Relaxed structures: Fm-3m BaF2(110) on F-43m ScNiBi(110)

3 cells of BaF2(110) on 3 of ScNiBi(110), with [1-1-2] along [1-1-2]; the film is strained by +0.7% and +0.7% in the plane and −0.4% along its normal. The learned potential PET-MAD placed the film on the substrate, for up to three pairs of terminations. DFT then relaxed up to 6 Å on each side of the interface, with the rest of the substrate held and the rest of the film rigid, and the same atoms of each slab alone.

The interface (27 Ba, 33 Bi, 54 F, 33 Ni and 33 Sc atoms), relaxed in r2SCAN+rVV10:
180
Lattice="4.3807 6.1952 0 -8.7614 6.1952 0 0 0 56" pbc="T T F"
Bi -4.38 3.163 6.762
Bi 0.001 3.163 6.762
Bi -4.38 9.358 6.762
Sc -0.003 0.108 7.068
Ni -2.189 1.647 7.139
Sc -4.384 6.303 7.068
Sc -0.003 6.303 7.068
Ni -6.57 7.842 7.139
Ni -2.19 7.842 7.139
Sc -2.188 3.093 9.085
Ni -4.38 4.637 9.129
Ni 0 4.637 9.129
Sc -6.569 9.289 9.085
Sc -2.188 9.289 9.085
Ni -4.38 10.832 9.129
Bi -6.574 6.178 9.166
Bi -2.193 6.178 9.166
Bi 2.188 6.178 9.166
Sc 0 0.001 11.332
Ni -2.189 1.552 11.337
Bi -4.381 3.099 11.319
Bi 0 3.099 11.319
Sc -4.381 6.196 11.332
Sc 0 6.196 11.332
Ni -6.57 7.748 11.337
Ni -2.189 7.748 11.337
Bi -4.381 9.294 11.319
Sc -2.19 3.098 13.503
Sc 2.19 3.098 13.503
Ni -4.381 4.646 13.503
Ni 0 4.646 13.503
Bi -6.571 6.195 13.503
Bi -2.19 6.195 13.503
Bi 2.19 6.195 13.503
Sc -2.19 9.293 13.503
Ni -4.381 10.842 13.503
Sc 0 0 15.693
Ni -2.19 1.549 15.693
Bi -4.381 3.098 15.693
Bi 0 3.098 15.693
Sc -4.381 6.195 15.693
Sc 0 6.195 15.693
Ni -6.571 7.744 15.693
Ni -2.19 7.744 15.693
Bi -4.381 9.293 15.693
Sc -2.19 3.098 17.883
Sc 2.19 3.098 17.883
Ni -4.381 4.646 17.883
Ni 0 4.646 17.883
Bi -6.571 6.195 17.883
Bi -2.19 6.195 17.883
Bi 2.19 6.195 17.883
Sc -2.19 9.293 17.883
Ni -4.381 10.842 17.883
Sc 0 0 20.074
Ni -2.19 1.549 20.074
Bi -4.381 3.098 20.074
Bi 0 3.098 20.074
Sc -4.381 6.195 20.074
Sc 0 6.195 20.074
Ni -6.571 7.744 20.074
Ni -2.19 7.744 20.074
Bi -4.381 9.293 20.074
Sc -2.19 3.098 22.264
Sc 2.19 3.098 22.264
Ni -4.381 4.646 22.264
Ni 0 4.646 22.264
Bi -6.571 6.195 22.264
Bi -2.19 6.195 22.264
Bi 2.19 6.195 22.264
Sc -2.19 9.293 22.264
Ni -4.381 10.842 22.264
Bi 0.004 3.098 24.442
Sc -4.408 6.202 24.439
Sc 0.006 6.214 24.433
Ni 2.193 7.74 24.448
Ni -2.199 7.764 24.409
Bi -4.381 3.108 24.466
Sc -8.746 6.199 24.472
Ni -6.568 7.734 24.46
Bi -4.381 9.309 24.464
Bi -2.261 6.218 26.539
Sc -2.183 3.1 26.638
Ni -0.025 4.703 26.563
Bi 2.226 6.165 26.645
Ni -4.367 4.678 26.655
Bi -6.543 6.163 26.694
Sc -6.563 9.292 26.65
Sc -2.199 9.32 26.664
Ni -4.371 10.872 26.672
Sc -0.146 6.344 28.53
Ni -6.53 7.886 28.607
Ni -2.205 7.938 28.581
Ni -2.173 1.584 28.676
Bi -0.029 3.244 28.848
Sc 0.033 0.142 28.912
Bi -4.279 3.178 28.955
Sc -4.257 6.38 28.969
Bi -4.397 9.425 29.035
F -1.693 6.208 29.964
F -8.067 6.224 30.885
F -4.811 6.414 30.987
Ba -1.839 10.462 31.587
Ba 1.561 2.378 31.756
Ba -0.035 6.152 31.947
F 2.149 4.845 31.969
F -0.507 3.735 32.31
F -1.367 8.214 32.669
F -4.508 4.796 33.685
Ba -3.606 7.343 33.804
F -3.1 10.056 33.842
F 0.065 1.524 33.871
Ba -2.306 3.196 33.925
F -5.783 8.826 33.915
Ba 3.549 5.309 33.973
F -1.611 5.703 34.032
F 1.406 6.879 34.003
F -0.808 3.665 36.034
Ba -5.902 4.238 35.993
F -5.116 6.79 35.985
F -2.284 7.868 36.021
Ba 1.42 2.143 36.051
F -3.753 2.694 36.086
F 2.092 4.739 36.063
F -8.063 5.783 36.115
Ba -0.101 6.299 36.099
F -0.074 1.641 38.224
Ba -2.259 3.191 38.223
F -4.444 4.741 38.223
Ba 3.582 5.256 38.223
F -1.534 5.771 38.224
F 1.397 6.806 38.223
Ba -3.719 7.321 38.223
F -5.904 8.871 38.223
F -2.994 9.902 38.224
Ba 1.392 2.159 40.39
F -3.724 2.674 40.39
F -0.793 3.708 40.39
Ba -5.909 4.224 40.39
F 2.117 4.739 40.39
F -8.094 5.773 40.39
Ba -0.068 6.289 40.39
F -5.184 6.804 40.39
F -2.253 7.839 40.39
F -0.074 1.641 42.557
Ba -2.259 3.191 42.556
F -4.444 4.741 42.556
Ba 3.582 5.256 42.556
F -1.534 5.771 42.557
F 1.397 6.806 42.556
Ba -3.719 7.321 42.556
F -5.904 8.871 42.556
F -2.994 9.902 42.557
Ba 1.391 2.159 44.71
F -3.716 2.674 44.745
F -0.796 3.706 44.744
Ba -5.91 4.224 44.71
F 2.125 4.739 44.745
F -8.097 5.771 44.744
Ba -0.069 6.289 44.71
F -5.176 6.804 44.745
F -2.256 7.836 44.744
F -0.063 1.64 46.895
F -4.452 4.734 46.894
F -1.523 5.77 46.895
F 1.389 6.799 46.894
F -5.913 8.864 46.894
F -2.984 9.9 46.895
Ba -2.258 3.187 46.977
Ba 3.582 5.252 46.977
Ba -3.719 7.317 46.977
Ba 1.393 2.152 48.935
Ba -5.909 4.217 48.935
Ba -0.068 6.282 48.935
F -0.679 3.741 49.021
F 2.003 4.69 49.015
F -7.98 5.807 49.021
F -5.298 6.755 49.015
F -2.139 7.872 49.021
F 0.543 8.82 49.015

The strained slab of Fm-3m BaF2(110) alone (27 Ba and 54 F atoms), relaxed in r2SCAN+rVV10:
81
Lattice="4.3807 6.1952 0 -8.7614 6.1952 0 0 0 30.72" pbc="T T F"
F -0.692 3.71 6.75
F -7.994 5.776 6.749
Ba 1.388 2.123 6.818
Ba -5.914 4.188 6.818
F 2.009 4.666 6.752
Ba -0.071 6.254 6.818
F -5.291 6.731 6.753
F -2.153 7.84 6.75
F 0.549 8.796 6.751
Ba -2.263 3.157 8.787
Ba 3.578 5.223 8.788
Ba -3.724 7.287 8.787
F -0.069 1.609 8.862
F -4.457 4.703 8.862
F -1.529 5.739 8.861
F 1.385 6.77 8.862
F -5.917 8.834 8.863
F -2.99 9.87 8.861
Ba 1.387 2.126 11.046
F -3.725 2.641 11.015
F -0.799 3.676 11.016
Ba -5.913 4.191 11.046
F 2.116 4.707 11.015
F -8.1 5.741 11.016
Ba -0.074 6.256 11.046
F -5.185 6.771 11.016
F -2.259 7.806 11.016
F -0.078 1.61 13.197
Ba -2.263 3.16 13.196
F -4.449 4.709 13.196
Ba 3.577 5.225 13.196
F -1.539 5.74 13.197
F 1.392 6.774 13.196
Ba -3.724 7.29 13.196
F -5.909 8.839 13.196
F -2.999 9.87 13.197
Ba 1.387 2.127 15.363
F -3.729 2.642 15.363
F -0.798 3.677 15.363
Ba -5.914 4.192 15.363
F 2.112 4.707 15.363
F -8.099 5.742 15.363
Ba -0.073 6.257 15.363
F -5.189 6.772 15.363
F -2.258 7.807 15.363
F -0.078 1.61 17.53
Ba -2.263 3.16 17.529
F -4.449 4.709 17.529
Ba 3.577 5.225 17.529
F -1.539 5.74 17.53
F 1.392 6.774 17.529
Ba -3.724 7.29 17.529
F -5.909 8.839 17.529
F -2.999 9.87 17.53
Ba 1.387 2.127 19.683
F -3.721 2.642 19.718
F -0.801 3.674 19.717
Ba -5.914 4.192 19.683
F 2.12 4.708 19.718
F -8.102 5.739 19.717
Ba -0.074 6.257 19.683
F -5.181 6.773 19.718
F -2.261 7.804 19.717
F -0.068 1.609 21.868
F -4.457 4.702 21.867
F -1.528 5.739 21.868
F 1.384 6.768 21.867
F -5.917 8.833 21.867
F -2.988 9.869 21.868
Ba -2.263 3.155 21.95
Ba 3.578 5.221 21.95
Ba -3.724 7.286 21.95
Ba 1.388 2.12 23.908
Ba -5.913 4.185 23.908
Ba -0.072 6.25 23.908
F -0.683 3.71 23.994
F 1.998 4.659 23.988
F -7.985 5.775 23.994
F -5.303 6.724 23.988
F -2.144 7.84 23.994
F 0.538 8.789 23.988
